Relaxed structures from a DFT study of these cases:
- a 2-atom Rh cluster on bare rutile TiO2(110)
- a single Rh adatom on bare rutile TiO2(110)
- a 3-atom Rh cluster on bare rutile TiO2(110)
- a 4-atom Rh cluster on bare rutile TiO2(110)
- a 5-atom Rh cluster on bare rutile TiO2(110)
- a 6-atom Rh cluster on bare rutile TiO2(110)

They can include metastable forms and reference structures, such as a clean host or a free molecule. Learned potentials proposed many of the starting structures, and made any amorphous part.

A slab (H12O78Rh3Ti36, net moment 3 μB), relaxed in r2SCAN+rVV10 with the first 54 atoms held:
129
Lattice="10.9719 0 0 3.3121 10.4601 0 0 0 28.6" pbc="T T F"
H 0.693 0.504 2
H 3.074 2.247 2
H 5.455 3.991 2
H 7.836 5.734 2
H 10.216 7.477 2
H 12.597 9.221 2
H 6.2 1.511 2.433
O 2.484 1.582 2.391
O 4.865 3.325 2.391
H 8.581 3.255 2.433
H 10.962 4.998 2.433
O 7.245 5.068 2.391
H 2.371 6.741 2.433
O 9.626 6.812 2.391
H 4.751 8.485 2.433
O 12.007 8.555 2.391
H 7.132 10.228 2.433
O 3.415 10.298 2.391
O 6.676 0.872 3.001
O 9.057 2.615 3.001
O 11.438 4.358 3.001
O 2.846 6.102 3.001
O 5.227 7.845 3.001
O 7.608 9.588 3.001
Ti 0 0 4.27
Ti 5.486 0 4.27
O 9.032 0.152 4.27
O 4.321 1.591 4.27
Ti 2.381 1.743 4.27
Ti 7.867 1.743 4.27
O 11.413 1.895 4.27
O 6.701 3.335 4.27
Ti 4.761 3.487 4.27
Ti 10.247 3.487 4.27
O 2.821 3.639 4.27
O 9.082 5.078 4.27
Ti 1.656 5.23 4.27
Ti 7.142 5.23 4.27
O 5.202 5.382 4.27
O 11.463 6.822 4.27
Ti 4.037 6.973 4.27
Ti 9.523 6.973 4.27
O 7.583 7.125 4.27
O 2.871 8.565 4.27
Ti 6.417 8.717 4.27
Ti 11.903 8.717 4.27
O 9.964 8.869 4.27
O 5.252 10.308 4.27
O 6.676 0.872 5.538
O 9.057 2.615 5.538
O 11.438 4.358 5.538
O 2.846 6.102 5.538
O 5.227 7.845 5.538
O 7.608 9.588 5.538
O 2.404 1.734 6.3
O 4.795 3.484 6.299
O 7.184 5.229 6.316
O 9.524 6.941 6.315
O 11.913 8.696 6.293
O 3.334 10.45 6.296
Ti 3.648 2.588 7.437
Ti 13.117 9.512 7.426
O 8.634 0.687 7.526
Ti 1.25 0.808 7.456
O 4.748 1.038 7.539
O 11.025 2.432 7.525
O 2.444 4.187 7.529
Ti 6.058 4.358 7.472
Ti 10.694 7.762 7.481
O 3.282 7.997 7.537
O 5.667 9.751 7.536
Ti 9.103 2.55 7.622
O 7.13 2.761 7.564
Ti 11.492 4.306 7.646
O 9.511 4.498 7.593
O 4.807 5.932 7.551
Ti 8.404 6.042 7.639
O 11.893 6.248 7.567
O 7.18 7.681 7.577
Ti 5.266 7.787 7.624
O 9.569 9.421 7.552
Ti 7.653 9.552 7.647
Ti 6.711 0.847 7.686
Ti 2.866 6.069 7.686
O 2.399 1.739 8.844
O 4.76 3.469 8.849
O 9.569 6.986 8.837
O 11.938 8.727 8.828
O 3.329 10.454 8.843
O 7.126 5.197 8.854
O 6.693 0.854 9.548
O 9.103 2.505 9.505
O 11.539 4.281 9.508
O 2.869 6.079 9.549
O 5.17 7.875 9.5
O 7.6 9.662 9.503
Ti 2.413 1.742 10.626
Ti 4.77 3.47 10.627
O 9.106 5.026 10.614
O 7.567 7.128 10.619
Ti 11.936 8.718 10.607
Ti 3.32 10.441 10.623
Ti 10.294 3.387 10.836
Ti 7.142 5.205 10.786
Ti 9.581 6.988 10.821
Ti 6.363 8.756 10.834
O 6.665 3.335 10.945
O 11.507 6.875 10.911
O 10.054 8.858 10.921
O 9.098 0.117 10.991
O 4.297 1.599 10.997
Ti 7.878 1.729 11.01
O 11.471 1.839 10.994
O 2.848 3.579 11.008
Ti 1.67 5.223 11.016
O 5.218 5.312 10.955
Ti 4.049 6.955 11.009
O 2.885 8.602 10.981
O 5.243 10.345 10.981
Ti 8.821 10.442 11.015
O 9.052 2.705 12.041
O 5.335 7.783 12.039
O 6.69 0.852 12.086
O 11.306 4.447 12.059
O 2.855 6.09 12.086
O 7.676 9.405 12.057
Rh 9.236 5.222 12.687
Rh 7.789 7.197 12.69
Rh 8.764 6.392 14.731

A slab (H12O78Rh3Ti36, net moment 3 μB), relaxed in r2SCAN+rVV10 with the first 54 atoms held:
129
Lattice="10.9719 0 0 3.3121 10.4601 0 0 0 28.6" pbc="T T F"
H 0.693 0.504 2
H 3.074 2.247 2
H 5.455 3.991 2
H 7.836 5.734 2
H 10.216 7.477 2
H 12.597 9.221 2
H 6.2 1.511 2.433
O 2.484 1.582 2.391
O 4.865 3.325 2.391
H 8.581 3.255 2.433
H 10.962 4.998 2.433
O 7.245 5.068 2.391
H 2.371 6.741 2.433
O 9.626 6.812 2.391
H 4.751 8.485 2.433
O 12.007 8.555 2.391
H 7.132 10.228 2.433
O 3.415 10.298 2.391
O 6.676 0.872 3.001
O 9.057 2.615 3.001
O 11.438 4.358 3.001
O 2.846 6.102 3.001
O 5.227 7.845 3.001
O 7.608 9.588 3.001
Ti 0 0 4.27
Ti 5.486 0 4.27
O 9.032 0.152 4.27
O 4.321 1.591 4.27
Ti 2.381 1.743 4.27
Ti 7.867 1.743 4.27
O 11.413 1.895 4.27
O 6.701 3.335 4.27
Ti 4.761 3.487 4.27
Ti 10.247 3.487 4.27
O 2.821 3.639 4.27
O 9.082 5.078 4.27
Ti 1.656 5.23 4.27
Ti 7.142 5.23 4.27
O 5.202 5.382 4.27
O 11.463 6.822 4.27
Ti 4.037 6.973 4.27
Ti 9.523 6.973 4.27
O 7.583 7.125 4.27
O 2.871 8.565 4.27
Ti 6.417 8.717 4.27
Ti 11.903 8.717 4.27
O 9.964 8.869 4.27
O 5.252 10.308 4.27
O 6.676 0.872 5.538
O 9.057 2.615 5.538
O 11.438 4.358 5.538
O 2.846 6.102 5.538
O 5.227 7.845 5.538
O 7.608 9.588 5.538
O 2.387 1.717 6.305
O 4.778 3.472 6.296
O 7.16 5.218 6.302
O 9.541 6.96 6.291
O 11.947 8.718 6.296
O 3.34 10.448 6.323
Ti 3.574 2.538 7.425
Ti 10.807 7.816 7.41
O 7.115 2.773 7.546
O 2.428 4.182 7.542
Ti 5.994 4.291 7.455
O 9.499 4.52 7.543
O 4.808 5.921 7.539
Ti 8.399 6.046 7.458
O 11.89 6.259 7.536
O 7.197 7.667 7.531
O 9.577 9.419 7.526
O 8.633 0.7 7.56
Ti 1.199 0.771 7.592
O 4.742 1.021 7.556
O 11.021 2.454 7.56
Ti 11.494 4.312 7.63
O 3.296 7.988 7.577
Ti 7.657 9.532 7.627
Ti 13.186 9.597 7.561
O 5.688 9.739 7.577
Ti 6.698 0.831 7.679
Ti 9.098 2.57 7.666
Ti 2.888 6.077 7.678
Ti 5.264 7.791 7.661
O 2.416 1.754 8.845
O 4.782 3.485 8.845
O 7.155 5.223 8.843
O 9.538 6.968 8.835
O 11.889 8.692 8.819
O 3.329 10.45 8.865
O 6.683 0.863 9.539
O 9.042 2.635 9.512
O 11.445 4.393 9.512
O 2.872 6.06 9.541
O 5.278 7.776 9.518
O 7.681 9.536 9.517
Ti 4.786 3.48 10.626
Ti 7.148 5.21 10.628
Ti 9.554 6.972 10.616
Ti 11.911 8.697 10.612
Ti 2.426 1.751 10.653
O 11.479 1.932 10.834
O 5.335 10.323 10.824
O 8.994 0.065 10.895
Ti 10.257 3.574 10.889
O 2.804 8.517 10.888
Ti 6.528 8.662 10.885
O 4.338 1.632 10.961
Ti 7.877 1.723 10.998
O 6.709 3.367 10.978
O 2.892 3.605 10.971
O 9.059 5.108 10.975
Ti 1.689 5.226 11.01
O 5.261 5.343 10.987
O 11.433 6.824 10.965
Ti 4.05 6.958 10.999
O 7.632 7.058 10.987
O 9.985 8.803 10.975
Ti 14.256 10.411 10.983
Ti 8.823 10.455 11.012
O 6.706 0.862 12.086
O 9.158 2.549 12.071
O 11.458 4.308 12.06
O 2.87 6.1 12.087
O 5.219 7.927 12.075
O 7.589 9.593 12.063
Rh 10.96 1.578 12.845
Rh 4.845 9.942 12.837
Rh 13.884 10.133 14.155

A slab (H12O78Rh3Ti36, net moment 3 μB), relaxed in r2SCAN+rVV10 with the first 54 atoms held:
129
Lattice="10.9719 0 0 3.3121 10.4601 0 0 0 28.6" pbc="T T F"
H 0.693 0.504 2
H 3.074 2.247 2
H 5.455 3.991 2
H 7.836 5.734 2
H 10.216 7.477 2
H 12.597 9.221 2
H 6.2 1.511 2.433
O 2.484 1.582 2.391
O 4.865 3.325 2.391
H 8.581 3.255 2.433
H 10.962 4.998 2.433
O 7.245 5.068 2.391
H 2.371 6.741 2.433
O 9.626 6.812 2.391
H 4.751 8.485 2.433
O 12.007 8.555 2.391
H 7.132 10.228 2.433
O 3.415 10.298 2.391
O 6.676 0.872 3.001
O 9.057 2.615 3.001
O 11.438 4.358 3.001
O 2.846 6.102 3.001
O 5.227 7.845 3.001
O 7.608 9.588 3.001
Ti 0 0 4.27
Ti 5.486 0 4.27
O 9.032 0.152 4.27
O 4.321 1.591 4.27
Ti 2.381 1.743 4.27
Ti 7.867 1.743 4.27
O 11.413 1.895 4.27
O 6.701 3.335 4.27
Ti 4.761 3.487 4.27
Ti 10.247 3.487 4.27
O 2.821 3.639 4.27
O 9.082 5.078 4.27
Ti 1.656 5.23 4.27
Ti 7.142 5.23 4.27
O 5.202 5.382 4.27
O 11.463 6.822 4.27
Ti 4.037 6.973 4.27
Ti 9.523 6.973 4.27
O 7.583 7.125 4.27
O 2.871 8.565 4.27
Ti 6.417 8.717 4.27
Ti 11.903 8.717 4.27
O 9.964 8.869 4.27
O 5.252 10.308 4.27
O 6.676 0.872 5.538
O 9.057 2.615 5.538
O 11.438 4.358 5.538
O 2.846 6.102 5.538
O 5.227 7.845 5.538
O 7.608 9.588 5.538
O 2.401 1.726 6.288
O 4.785 3.472 6.3
O 7.164 5.213 6.3
O 9.549 6.96 6.288
O 11.955 8.723 6.306
O 3.308 10.424 6.307
Ti 3.58 2.553 7.436
Ti 8.404 6.09 7.436
Ti 1.149 0.795 7.466
O 4.733 1.021 7.548
O 11.015 2.455 7.534
O 7.12 2.773 7.549
O 2.423 4.175 7.522
Ti 5.994 4.318 7.461
O 9.511 4.521 7.547
O 4.816 5.92 7.519
O 7.203 7.674 7.52
Ti 10.816 7.873 7.466
O 9.561 9.424 7.533
O 8.631 0.711 7.586
Ti 6.709 0.836 7.647
Ti 9.091 2.585 7.647
Ti 11.465 4.343 7.63
Ti 2.883 6.053 7.637
O 11.892 6.24 7.554
Ti 5.273 7.806 7.638
O 3.305 7.983 7.589
Ti 7.625 9.566 7.631
O 5.688 9.731 7.554
Ti 13.148 9.532 7.674
O 0.065 0.037 8.819
O 2.409 1.761 8.828
O 4.775 3.487 8.848
O 7.151 5.227 8.848
O 9.511 6.961 8.828
O 11.863 8.677 8.819
O 6.632 0.892 9.523
O 9.061 2.671 9.523
O 11.474 4.326 9.543
O 2.909 5.993 9.51
O 5.323 7.762 9.51
O 7.637 9.554 9.543
O 2.896 8.544 10.48
Ti 2.402 1.741 10.608
Ti 4.769 3.484 10.632
Ti 7.154 5.23 10.632
Ti 9.531 6.961 10.608
O 9.04 0.154 10.663
Ti 4.047 6.97 10.836
Ti 11.959 8.66 10.846
Ti 3.363 10.4 10.845
Ti 7.852 1.774 10.89
O 11.496 1.861 10.948
Ti 12.589 5.144 10.937
O 11.393 6.767 10.912
Ti 6.522 8.736 10.938
O 9.983 8.788 10.948
O 5.337 10.367 10.911
O 4.34 1.636 10.984
O 6.684 3.37 10.991
Ti 10.251 3.439 11.007
O 2.884 3.617 11.013
O 9.045 5.081 10.986
O 5.232 5.354 11.003
O 7.597 7.067 11.014
Ti 8.854 10.45 11.006
O 6.819 0.773 12.071
O 9.119 2.457 12.071
O 11.45 4.336 12.079
O 2.763 6.268 12.061
O 5.106 7.983 12.062
O 7.636 9.578 12.079
Rh 12.558 10.333 12.741
Rh 12.871 7.835 13.066
Rh 3.874 9.281 13.065

A slab (H12O78Rh3Ti36, net moment 3 μB), relaxed in r2SCAN+rVV10 with the first 54 atoms held:
129
Lattice="10.9719 0 0 3.3121 10.4601 0 0 0 28.6" pbc="T T F"
H 0.693 0.504 2
H 3.074 2.247 2
H 5.455 3.991 2
H 7.836 5.734 2
H 10.216 7.477 2
H 12.597 9.221 2
H 6.2 1.511 2.433
O 2.484 1.582 2.391
O 4.865 3.325 2.391
H 8.581 3.255 2.433
H 10.962 4.998 2.433
O 7.245 5.068 2.391
H 2.371 6.741 2.433
O 9.626 6.812 2.391
H 4.751 8.485 2.433
O 12.007 8.555 2.391
H 7.132 10.228 2.433
O 3.415 10.298 2.391
O 6.676 0.872 3.001
O 9.057 2.615 3.001
O 11.438 4.358 3.001
O 2.846 6.102 3.001
O 5.227 7.845 3.001
O 7.608 9.588 3.001
Ti 0 0 4.27
Ti 5.486 0 4.27
O 9.032 0.152 4.27
O 4.321 1.591 4.27
Ti 2.381 1.743 4.27
Ti 7.867 1.743 4.27
O 11.413 1.895 4.27
O 6.701 3.335 4.27
Ti 4.761 3.487 4.27
Ti 10.247 3.487 4.27
O 2.821 3.639 4.27
O 9.082 5.078 4.27
Ti 1.656 5.23 4.27
Ti 7.142 5.23 4.27
O 5.202 5.382 4.27
O 11.463 6.822 4.27
Ti 4.037 6.973 4.27
Ti 9.523 6.973 4.27
O 7.583 7.125 4.27
O 2.871 8.565 4.27
Ti 6.417 8.717 4.27
Ti 11.903 8.717 4.27
O 9.964 8.869 4.27
O 5.252 10.308 4.27
O 6.676 0.872 5.538
O 9.057 2.615 5.538
O 11.438 4.358 5.538
O 2.846 6.102 5.538
O 5.227 7.845 5.538
O 7.608 9.588 5.538
O 2.389 1.723 6.301
O 4.779 3.474 6.3
O 7.161 5.218 6.297
O 9.555 6.971 6.293
O 11.948 8.722 6.314
O 3.314 10.434 6.317
Ti 3.579 2.564 7.44
Ti 8.4 6.09 7.428
Ti 1.169 0.798 7.475
O 4.729 1.024 7.539
O 7.116 2.778 7.534
O 2.425 4.172 7.528
Ti 5.99 4.325 7.457
O 9.51 4.525 7.536
O 4.816 5.918 7.522
O 7.204 7.674 7.525
Ti 10.809 7.859 7.484
O 8.633 0.711 7.578
Ti 6.695 0.847 7.64
O 11.016 2.448 7.55
Ti 9.09 2.592 7.626
Ti 2.877 6.06 7.641
O 11.891 6.248 7.564
Ti 5.269 7.813 7.625
O 3.304 7.989 7.593
O 9.567 9.422 7.55
Ti 13.126 9.545 7.628
O 5.679 9.735 7.563
Ti 11.465 4.336 7.687
Ti 7.634 9.562 7.686
O 2.412 1.75 8.849
O 4.774 3.478 8.845
O 7.156 5.223 8.842
O 9.517 6.954 8.829
O 11.89 8.687 8.836
O 0.051 0.018 8.853
O 6.615 0.914 9.507
O 9.05 2.692 9.498
O 11.463 4.34 9.549
O 2.897 5.991 9.508
O 5.327 7.774 9.499
O 7.629 9.577 9.55
O 9.048 0.182 10.612
Ti 2.405 1.738 10.628
Ti 4.769 3.47 10.629
Ti 7.17 5.227 10.625
Ti 9.527 6.954 10.61
O 2.929 8.538 10.607
Ti 0.036 0.002 10.784
Ti 7.865 1.816 10.827
Ti 4.131 6.919 10.828
Ti 11.88 8.675 10.814
O 11.411 6.808 10.911
O 9.96 8.79 10.919
O 5.277 10.357 10.945
O 4.334 1.628 11.001
O 11.491 1.871 10.954
O 6.682 3.367 10.982
Ti 10.281 3.487 11.015
O 2.884 3.607 11.009
O 9.055 5.088 10.982
Ti 1.685 5.225 11.014
O 5.251 5.322 10.99
O 7.609 7.063 10.991
Ti 6.452 8.718 11.015
Ti 8.826 10.457 11.012
O 9.1 2.5 12.037
O 5.152 7.892 12.038
O 6.845 0.761 12.057
O 11.46 4.359 12.087
O 2.814 6.265 12.057
O 7.636 9.581 12.088
Rh 2.709 8.474 12.68
Rh 12.232 10.452 12.683
Rh 12.699 9.272 14.718

A slab (H12O78Rh3Ti36, net moment 3 μB), relaxed in r2SCAN+rVV10 with the first 54 atoms held:
129
Lattice="10.9719 0 0 3.3121 10.4601 0 0 0 28.6" pbc="T T F"
H 0.693 0.504 2
H 3.074 2.247 2
H 5.455 3.991 2
H 7.836 5.734 2
H 10.216 7.477 2
H 12.597 9.221 2
H 6.2 1.511 2.433
O 2.484 1.582 2.391
O 4.865 3.325 2.391
H 8.581 3.255 2.433
H 10.962 4.998 2.433
O 7.245 5.068 2.391
H 2.371 6.741 2.433
O 9.626 6.812 2.391
H 4.751 8.485 2.433
O 12.007 8.555 2.391
H 7.132 10.228 2.433
O 3.415 10.298 2.391
O 6.676 0.872 3.001
O 9.057 2.615 3.001
O 11.438 4.358 3.001
O 2.846 6.102 3.001
O 5.227 7.845 3.001
O 7.608 9.588 3.001
Ti 0 0 4.27
Ti 5.486 0 4.27
O 9.032 0.152 4.27
O 4.321 1.591 4.27
Ti 2.381 1.743 4.27
Ti 7.867 1.743 4.27
O 11.413 1.895 4.27
O 6.701 3.335 4.27
Ti 4.761 3.487 4.27
Ti 10.247 3.487 4.27
O 2.821 3.639 4.27
O 9.082 5.078 4.27
Ti 1.656 5.23 4.27
Ti 7.142 5.23 4.27
O 5.202 5.382 4.27
O 11.463 6.822 4.27
Ti 4.037 6.973 4.27
Ti 9.523 6.973 4.27
O 7.583 7.125 4.27
O 2.871 8.565 4.27
Ti 6.417 8.717 4.27
Ti 11.903 8.717 4.27
O 9.964 8.869 4.27
O 5.252 10.308 4.27
O 6.676 0.872 5.538
O 9.057 2.615 5.538
O 11.438 4.358 5.538
O 2.846 6.102 5.538
O 5.227 7.845 5.538
O 7.608 9.588 5.538
O 2.4 1.731 6.297
O 4.794 3.485 6.293
O 7.186 5.235 6.314
O 9.524 6.948 6.317
O 11.911 8.696 6.301
O 3.329 10.447 6.301
Ti 3.632 2.613 7.428
Ti 13.097 9.545 7.441
O 8.634 0.685 7.529
Ti 1.223 0.845 7.457
O 4.748 1.038 7.535
O 11.027 2.433 7.523
O 2.442 4.187 7.525
Ti 6.039 4.382 7.484
Ti 10.684 7.782 7.472
O 3.279 7.998 7.539
O 9.566 9.421 7.55
O 5.667 9.752 7.534
Ti 9.083 2.579 7.646
O 7.129 2.762 7.564
Ti 11.474 4.333 7.624
O 9.514 4.504 7.593
O 4.805 5.935 7.552
Ti 8.357 6.065 7.63
O 11.889 6.248 7.561
O 7.185 7.684 7.581
Ti 5.242 7.826 7.647
Ti 7.636 9.573 7.625
Ti 6.699 0.858 7.684
Ti 2.867 6.083 7.685
O 2.394 1.737 8.842
O 4.755 3.466 8.828
O 7.129 5.202 8.836
O 11.934 8.723 8.85
O 3.325 10.452 8.845
O 9.572 6.992 8.854
O 6.699 0.854 9.549
O 9.106 2.507 9.508
O 11.536 4.29 9.501
O 2.865 6.09 9.549
O 5.167 7.886 9.506
O 7.601 9.665 9.499
Ti 2.408 1.741 10.625
Ti 4.764 3.466 10.609
O 9.14 5.053 10.615
O 7.6 7.157 10.62
Ti 11.928 8.712 10.629
Ti 3.319 10.443 10.629
Ti 10.342 3.434 10.833
Ti 7.118 5.19 10.817
Ti 9.559 6.976 10.779
Ti 6.419 8.792 10.833
O 6.647 3.321 10.911
O 5.196 5.303 10.918
Ti 5.519 0 11.011
O 9.094 0.121 11.008
O 4.293 1.602 10.982
Ti 7.891 1.74 11.014
O 11.461 1.836 10.99
O 2.847 3.577 10.989
Ti 1.689 5.231 11.012
O 11.487 6.87 10.95
Ti 4.063 6.967 11.013
O 2.884 8.602 11.001
O 10.04 8.845 10.957
O 5.232 10.34 10.983
O 11.366 4.403 12.037
O 7.649 9.478 12.037
O 6.698 0.873 12.086
O 9.023 2.779 12.057
O 2.875 6.094 12.086
O 5.394 7.734 12.057
Rh 8.9 4.976 12.686
Rh 7.452 6.952 12.69
Rh 7.887 5.749 14.717

A slab (H12O78Rh3Ti36, net moment 3 μB), relaxed in PBEsol with the first 54 atoms held:
129
Lattice="10.9719 0 0 3.3121 10.4601 0 0 0 28.6" pbc="T T F"
H 0.693 0.504 2
H 3.074 2.247 2
H 5.455 3.991 2
H 7.836 5.734 2
H 10.216 7.477 2
H 12.597 9.221 2
H 6.2 1.511 2.433
O 2.484 1.582 2.391
O 4.865 3.325 2.391
H 8.581 3.255 2.433
H 10.962 4.998 2.433
O 7.245 5.068 2.391
H 2.371 6.741 2.433
O 9.626 6.812 2.391
H 4.751 8.485 2.433
O 12.007 8.555 2.391
H 7.132 10.228 2.433
O 3.415 10.298 2.391
O 6.676 0.872 3.001
O 9.057 2.615 3.001
O 11.438 4.358 3.001
O 2.846 6.102 3.001
O 5.227 7.845 3.001
O 7.608 9.588 3.001
Ti 0 0 4.27
Ti 5.486 0 4.27
O 9.032 0.152 4.27
O 4.321 1.591 4.27
Ti 2.381 1.743 4.27
Ti 7.867 1.743 4.27
O 11.413 1.895 4.27
O 6.701 3.335 4.27
Ti 4.761 3.487 4.27
Ti 10.247 3.487 4.27
O 2.821 3.639 4.27
O 9.082 5.078 4.27
Ti 1.656 5.23 4.27
Ti 7.142 5.23 4.27
O 5.202 5.382 4.27
O 11.463 6.822 4.27
Ti 4.037 6.973 4.27
Ti 9.523 6.973 4.27
O 7.583 7.125 4.27
O 2.871 8.565 4.27
Ti 6.417 8.717 4.27
Ti 11.903 8.717 4.27
O 9.964 8.869 4.27
O 5.252 10.308 4.27
O 6.676 0.872 5.538
O 9.057 2.615 5.538
O 11.438 4.358 5.538
O 2.846 6.102 5.538
O 5.227 7.845 5.538
O 7.608 9.588 5.538
O 2.404 1.728 6.29
O 4.786 3.473 6.305
O 7.165 5.215 6.304
O 9.548 6.96 6.29
O 11.964 8.726 6.307
O 3.304 10.418 6.308
Ti 3.595 2.536 7.439
Ti 8.419 6.072 7.438
Ti 1.164 0.777 7.457
O 4.737 1.02 7.547
O 11.017 2.456 7.529
O 7.123 2.771 7.546
O 2.423 4.176 7.522
Ti 6.009 4.301 7.463
O 9.513 4.518 7.548
O 4.816 5.922 7.518
O 7.202 7.675 7.522
Ti 10.831 7.855 7.457
O 9.56 9.424 7.529
O 8.632 0.711 7.59
Ti 6.719 0.823 7.649
Ti 9.103 2.571 7.65
Ti 11.477 4.329 7.63
Ti 2.894 6.039 7.639
O 11.893 6.238 7.554
Ti 5.284 7.792 7.639
O 3.308 7.981 7.595
Ti 7.636 9.551 7.631
O 5.691 9.73 7.554
Ti 13.162 9.515 7.681
O 0.073 0.044 8.815
O 2.413 1.761 8.828
O 9.511 6.959 8.828
O 11.855 8.672 8.815
O 4.778 3.488 8.851
O 7.151 5.225 8.851
O 6.637 0.891 9.523
O 9.06 2.669 9.524
O 11.475 4.329 9.541
O 2.907 5.995 9.514
O 5.323 7.762 9.514
O 7.639 9.55 9.54
O 2.897 8.544 10.438
Ti 2.402 1.745 10.608
Ti 4.771 3.486 10.635
Ti 7.154 5.231 10.636
Ti 9.529 6.964 10.608
O 9.038 0.158 10.659
Ti 4.045 6.977 10.83
Ti 11.962 8.65 10.831
Ti 3.372 10.395 10.831
Ti 7.854 1.777 10.899
O 11.499 1.861 10.945
Ti 12.586 5.137 10.937
O 11.388 6.76 10.923
Ti 6.533 8.74 10.938
O 9.984 8.787 10.942
O 5.346 10.371 10.924
O 4.345 1.638 10.988
O 6.684 3.373 11.004
Ti 10.252 3.437 11.001
O 2.888 3.618 11.024
O 9.044 5.079 10.986
O 5.228 5.361 11.005
O 7.596 7.066 11.022
Ti 8.86 10.452 11.001
O 6.826 0.764 12.071
O 9.128 2.45 12.071
O 11.448 4.329 12.074
O 2.757 6.265 12.067
O 5.112 7.989 12.067
O 7.646 9.58 12.074
Rh 12.579 10.306 12.699
Rh 12.891 7.827 13.015
Rh 3.876 9.26 13.015

A slab (H12O78Rh3Ti36, net moment 3 μB), relaxed in rev-vdW-DF2 with the first 54 atoms held:
129
Lattice="10.9719 0 0 3.3121 10.4601 0 0 0 28.6" pbc="T T F"
H 0.693 0.504 2
H 3.074 2.247 2
H 5.455 3.991 2
H 7.836 5.734 2
H 10.216 7.477 2
H 12.597 9.221 2
H 6.2 1.511 2.433
O 2.484 1.582 2.391
O 4.865 3.325 2.391
H 8.581 3.255 2.433
H 10.962 4.998 2.433
O 7.245 5.068 2.391
H 2.371 6.741 2.433
O 9.626 6.812 2.391
H 4.751 8.485 2.433
O 12.007 8.555 2.391
H 7.132 10.228 2.433
O 3.415 10.298 2.391
O 6.676 0.872 3.001
O 9.057 2.615 3.001
O 11.438 4.358 3.001
O 2.846 6.102 3.001
O 5.227 7.845 3.001
O 7.608 9.588 3.001
Ti 0 0 4.27
Ti 5.486 0 4.27
O 9.032 0.152 4.27
O 4.321 1.591 4.27
Ti 2.381 1.743 4.27
Ti 7.867 1.743 4.27
O 11.413 1.895 4.27
O 6.701 3.335 4.27
Ti 4.761 3.487 4.27
Ti 10.247 3.487 4.27
O 2.821 3.639 4.27
O 9.082 5.078 4.27
Ti 1.656 5.23 4.27
Ti 7.142 5.23 4.27
O 5.202 5.382 4.27
O 11.463 6.822 4.27
Ti 4.037 6.973 4.27
Ti 9.523 6.973 4.27
O 7.583 7.125 4.27
O 2.871 8.565 4.27
Ti 6.417 8.717 4.27
Ti 11.903 8.717 4.27
O 9.964 8.869 4.27
O 5.252 10.308 4.27
O 6.676 0.872 5.538
O 9.057 2.615 5.538
O 11.438 4.358 5.538
O 2.846 6.102 5.538
O 5.227 7.845 5.538
O 7.608 9.588 5.538
O 2.402 1.722 6.304
O 4.788 3.469 6.317
O 7.167 5.21 6.317
O 9.553 6.959 6.304
O 11.958 8.725 6.324
O 3.305 10.423 6.325
Ti 1.135 0.812 7.487
Ti 3.565 2.572 7.455
O 2.426 4.175 7.537
Ti 5.981 4.337 7.483
O 4.817 5.918 7.535
Ti 8.392 6.11 7.455
O 7.202 7.672 7.537
Ti 10.806 7.893 7.486
O 8.633 0.708 7.608
O 4.736 1.021 7.577
O 11.017 2.454 7.551
O 7.122 2.771 7.573
O 9.511 4.518 7.576
O 11.891 6.239 7.581
O 3.306 7.983 7.615
O 9.562 9.422 7.55
O 5.689 9.732 7.581
Ti 6.7 0.851 7.679
Ti 9.081 2.598 7.68
Ti 11.455 4.353 7.661
Ti 2.872 6.067 7.665
Ti 5.263 7.819 7.665
Ti 7.62 9.579 7.661
Ti 13.133 9.554 7.701
O 0.065 0.04 8.857
O 2.41 1.767 8.863
O 4.777 3.488 8.886
O 7.15 5.226 8.886
O 9.505 6.963 8.863
O 11.86 8.678 8.857
O 2.912 5.988 9.547
O 5.326 7.756 9.546
O 6.64 0.889 9.565
O 9.062 2.663 9.565
O 11.481 4.319 9.58
O 7.644 9.543 9.58
O 2.903 8.536 10.516
Ti 2.404 1.74 10.648
Ti 9.532 6.96 10.649
O 9.043 0.151 10.727
Ti 4.775 3.478 10.677
Ti 7.159 5.224 10.678
O 11.396 6.755 10.949
Ti 4.055 6.961 10.88
Ti 11.967 8.643 10.893
Ti 3.377 10.387 10.893
O 5.348 10.361 10.949
O 4.346 1.627 11.03
Ti 7.857 1.771 10.953
O 11.498 1.855 11.004
O 9.053 5.074 11.031
Ti 12.593 5.135 10.988
Ti 6.531 8.731 10.989
O 9.989 8.784 11.004
O 6.689 3.365 11.051
Ti 10.255 3.434 11.059
O 2.891 3.615 11.075
O 5.232 5.354 11.06
O 7.597 7.061 11.075
Ti 8.86 10.446 11.059
O 6.819 0.77 12.139
O 9.124 2.457 12.139
O 11.452 4.332 12.141
O 2.761 6.266 12.124
O 5.109 7.985 12.124
O 7.641 9.575 12.141
Rh 12.572 10.314 12.798
Rh 12.878 7.82 13.126
Rh 3.885 9.27 13.125
